Relaxed structures from a DFT study of these cases:
- the reaction Li* + F* + HBr(g) → LiBr* + HF(g) at a top Li atom (originally bonded to 5 F) on LiF(100)
- the reaction LiBr* → Li vacancy + LiBr(g) at a top Li atom (originally bonded to 5 F) on LiF(100)
- the reaction Li* + F* → Li vacancy + LiF(g) at a top Li atom (originally bonded to 5 F) on LiF(100)
- the reaction Li* + F* + HBr(g) → Li vacancy + LiBr(g) + HF(g) at a top Li atom (originally bonded to 5 F) on LiF(100)
- the etch reaction LiF(s) + HBr(g) → LiBr(g) + HF(g) of bulk LiF (Fm-3m)
- the reaction Li* + F* + SiBr4(g) → LiBr* + SiFBr3(g) at a top Li atom (originally bonded to 5 F) on LiF(100)
- the reaction Li* + F* + SiBr4(g) → Li vacancy + LiBr(g) + SiFBr3(g) at a top Li atom (originally bonded to 5 F) on LiF(100)
- a top Li atom (originally bonded to 5 F) carrying 1 Br (the surface has 1 F fewer) on LiF(100)

They can include metastable forms and reference structures, such as a clean host or a free molecule. Learned potentials proposed many of the starting structures, and made any amorphous part.

A slab (1 Br, 74 F and 75 Li atoms), relaxed in r2SCAN+rVV10 with the first 60 atoms held:
150
Lattice="11.5842 0 0 -5.4514 10.2214 0 0 0 27.5" pbc="T T F"
F 0 0 6
F 2.726 0.682 6
F 5.452 1.363 6
F 8.177 2.044 6
F -0.681 2.726 6
F 2.045 3.407 6
F 4.77 4.088 6
F 7.496 4.77 6
F -1.363 5.451 6
F 1.363 6.133 6
F 4.089 6.814 6
F 6.814 7.496 6
F -2.044 8.177 6
F 0.682 8.859 6
F 3.407 9.54 6
Li 7.155 0.34 6.057
Li 9.881 1.022 6.057
Li 1.022 1.703 6.057
Li 3.748 2.385 6.057
Li 6.473 3.066 6.057
Li 9.199 3.748 6.058
Li 0.341 4.429 6.057
Li 3.066 5.111 6.057
Li 5.792 5.792 6.057
Li -3.066 6.473 6.057
Li -0.341 7.155 6.058
Li 2.385 7.836 6.057
Li 5.111 8.518 6.057
Li -3.748 9.199 6.057
Li -1.022 9.881 6.058
Li 0 0 7.998
F 7.155 0.341 8.009
Li 2.725 0.681 7.998
F 9.881 1.022 8.008
Li 5.451 1.363 7.999
F 1.023 1.704 8.008
Li 8.177 2.044 7.998
F 3.748 2.385 8.009
Li -0.682 2.725 7.998
F 6.474 3.067 8.008
Li 2.044 3.407 7.998
F 9.2 3.748 8.008
Li 4.77 4.088 7.998
F 0.341 4.429 8.008
Li 7.495 4.77 7.998
F 3.067 5.111 8.009
Li -1.363 5.451 7.998
F 5.793 5.792 8.008
Li 1.363 6.133 7.998
F -3.066 6.474 8.008
Li 4.088 6.814 7.998
F -0.34 7.155 8.008
Li 6.814 7.495 7.998
F 2.385 7.837 8.009
Li -2.045 8.177 7.998
F 5.111 8.518 8.008
Li 0.681 8.858 7.998
F -3.747 9.199 8.008
Li 3.407 9.54 7.998
F -1.022 9.881 8.008
Li 7.156 0.341 9.995
F 2.729 0.68 9.986
Li 9.879 1.021 9.995
F 5.457 1.371 9.997
Li 1.024 1.703 9.991
F 8.174 2.056 10.001
Li 3.748 2.386 9.996
F -0.689 2.731 9.995
Li 6.468 3.057 9.994
F 2.047 3.407 9.986
Li 9.209 3.742 9.993
F 4.782 4.091 10.002
Li 0.341 4.432 9.995
F 7.496 4.77 9.986
Li 3.067 5.108 9.995
F -1.374 5.449 10.002
Li 5.783 5.798 9.994
F 1.361 6.133 9.987
Li -3.06 6.483 9.994
F 4.096 6.81 9.996
Li -0.34 7.154 9.996
F 6.818 7.484 10.002
Li 2.384 7.837 9.991
F -2.049 8.169 9.997
Li 5.113 8.519 9.995
F 0.679 8.86 9.986
Li -3.749 9.199 9.996
F 3.406 9.541 9.986
Li -1.022 9.881 9.994
F -5.45 10.22 9.986
Li 7.496 4.77 11.875
Li 0.002 0.001 11.979
F 7.149 0.338 11.967
Li 2.726 0.681 11.983
F 9.886 1.023 11.964
Li 5.448 1.357 11.993
F 1.024 1.703 11.963
Li 8.176 2.046 12.017
F 3.749 2.378 11.967
Li -0.676 2.723 11.99
F 6.491 3.094 12.035
Li 2.045 3.406 11.98
F 9.17 3.766 12.033
Li 4.773 4.088 12.018
F 0.343 4.424 11.965
F 3.066 5.116 11.964
Li -1.364 5.452 12.017
F 5.822 5.774 12.034
Li 1.364 6.134 11.979
F -3.083 6.446 12.036
Li 4.084 6.817 11.99
F -0.341 7.162 11.968
Li 6.816 7.495 12.018
F 2.383 7.838 11.963
Li -2.041 8.183 11.993
F 5.106 8.517 11.964
Li 0.681 8.859 11.983
F -3.741 9.202 11.968
Li 3.406 9.539 11.979
F -1.022 9.881 11.97
Li 7.171 0.309 13.928
Li 9.88 0.996 13.925
Li 1.021 1.705 13.927
Li 3.713 2.384 13.929
Li 0.363 4.443 13.926
Li 3.045 5.097 13.926
Li -0.305 7.157 13.928
Li 2.387 7.835 13.927
Li 5.112 8.543 13.925
Li -3.764 9.231 13.929
Li -1.022 9.881 13.936
F -0.005 0.014 13.971
F 2.714 0.689 13.976
F 5.43 1.326 13.99
F 8.189 1.984 13.952
F -0.654 2.71 13.984
Li 6.393 2.931 14.041
F 2.03 3.406 13.971
Li 9.329 3.67 14.039
F 4.712 4.071 13.953
F -1.304 5.469 13.953
Li 5.663 5.871 14.039
F 1.378 6.134 13.971
Li -2.982 6.608 14.042
F 4.061 6.831 13.985
F 6.801 7.557 13.952
F -2.022 8.213 13.991
F 0.694 8.851 13.976
F 3.413 9.526 13.971
Br 7.496 4.77 15.419

A molecule (1 Br and 1 Li atoms), relaxed in r2SCAN+rVV10:
2
pbc="F F F"
Li -0.289 0.83 0.646
Br 0.289 -0.83 -0.646
